Relaxed surfaces of HfY4N5 (R-3m)

Miller indices refer to the conventional cell with roughly a = 3.4 Å, c = 41.8 Å. A slab's termination, or an adsorbate's site, needn't be the most stable one. Unless it was free, the lattice is the bulk crystal's, which may come from another functional.

A (1 0 -1 10) slab (5 Hf, 25 N and 20 Y atoms), relaxed in r2SCAN:
50
Lattice="3.3896 0 0 0 17.0535 0 0 0 25.133" pbc="T T F"
Y 1.695 1.708 7.737
N 0 3.432 7.724
Y 1.695 5.169 7.709
N 0 6.975 7.735
Y 1.695 8.633 7.772
N 0 16.979 7.801
N 0 10.559 7.869
Y 1.695 15.339 7.855
N 0 13.557 8.012
Hf 1.695 12.025 8.08
N 1.695 1.681 10.083
Y 0 3.43 10.097
N 1.695 5.158 10.053
Y 0 6.869 10.121
N 1.695 8.624 10.1
N 1.695 12.117 10.149
Y 0 10.27 10.246
N 1.695 15.242 10.239
Y 0 17.051 10.176
Hf 0 13.731 10.274
Y 1.695 1.689 12.521
N 0 3.38 12.525
Y 1.695 5.136 12.521
N 0 13.804 12.505
N 0 6.842 12.566
Y 1.695 8.549 12.612
N 0 10.305 12.608
Y 1.695 11.996 12.612
Hf 1.695 15.369 12.566
N 0 16.935 12.628
Y 0 3.415 14.887
N 1.695 15.496 14.894
Hf 0 17.008 14.859
N 1.695 1.568 14.984
N 1.695 5.061 15.033
Y 0 6.816 15.011
Y 0 10.255 15.036
N 1.695 12.004 15.05
Y 0 13.687 14.957
N 1.695 8.527 15.08
N 0 0.128 17.121
Hf 1.695 1.66 17.053
N 0 3.126 17.264
N 0 13.76 17.332
Y 1.695 15.399 17.278
Y 1.695 5.052 17.361
N 0 6.71 17.398
Y 1.695 8.516 17.424
N 0 10.253 17.409
Y 1.695 11.977 17.396

A (10-17) slab (8 Hf, 40 N and 32 Y atoms), relaxed in r2SCAN:
80
Lattice="6.7792 0 0 -1.6948 15.556 0 0 0 25.8424" pbc="T T F"
Hf 0 0.38 7.978
N 1.501 1.671 8.223
N 5.278 1.671 8.223
Y 3.389 3.212 8.227
Y 0 3.459 8.335
N 1.748 4.953 8.509
N 5.03 4.953 8.508
Y 0.001 6.733 8.721
Y 3.389 6.654 8.708
N 1.684 8.368 8.992
N 5.095 8.373 8.993
Y -0.007 10.072 9.213
Y 3.397 10.058 9.203
N 1.695 11.819 9.495
N 5.085 11.768 9.546
Y 0.013 13.416 9.679
Y 3.376 13.412 9.676
N 5.084 15.364 9.961
N 1.696 15.349 10.171
Hf 1.782 1.27 10.351
Hf 4.997 1.269 10.351
N 3.389 2.806 10.587
N 0 2.897 10.692
Y 1.713 4.628 10.853
Y 5.066 4.629 10.853
N -0.002 6.301 11.035
N 3.391 6.298 11.057
Y 1.703 8.016 11.328
Y 5.076 8.015 11.33
N 3.383 9.714 11.54
N 0.007 9.712 11.559
Y 1.696 11.401 11.842
Y 5.083 11.415 11.841
N -0.011 13.148 12.051
N 3.4 13.144 12.053
Y 1.694 14.773 12.402
Y 5.085 14.803 12.351
N 1.691 1.062 12.606
N 5.089 1.063 12.607
Hf 0 2.586 12.873
Hf 3.39 2.584 12.97
N 1.699 4.108 13.237
N 5.08 4.107 13.236
Y 0 5.953 13.44
Y 3.389 5.923 13.491
N 1.706 7.579 13.792
N 5.074 7.582 13.789
Y -0.001 9.325 14.001
Y 3.391 9.311 14.002
N 1.688 11.015 14.284
N 5.091 11.012 14.303
Y -0.008 12.71 14.515
Y 3.398 12.711 14.512
N 1.696 14.425 14.808
N 5.083 14.428 14.786
Y 1.677 0.542 14.989
Y 5.103 0.541 14.99
N 3.39 2.273 15.15
N 0 2.364 15.255
Hf 1.607 3.901 15.491
Hf 5.172 3.901 15.491
N -0.001 5.377 15.671
N 3.39 5.362 15.881
Y 1.681 7.311 16.164
Y 5.098 7.314 16.166
N 0 8.908 16.348
N 3.389 8.958 16.297
Y 1.702 10.654 16.629
Y 5.077 10.669 16.64
N 3.379 12.353 16.85
N 0.011 12.358 16.85
Y 1.694 13.993 17.122
Y 5.085 14.072 17.134
N 1.642 0.217 17.333
N 5.138 0.217 17.334
Y 3.39 1.711 17.507
Y 0 1.958 17.615
N 1.889 3.499 17.62
N 4.891 3.499 17.619
Hf 3.39 4.79 17.865
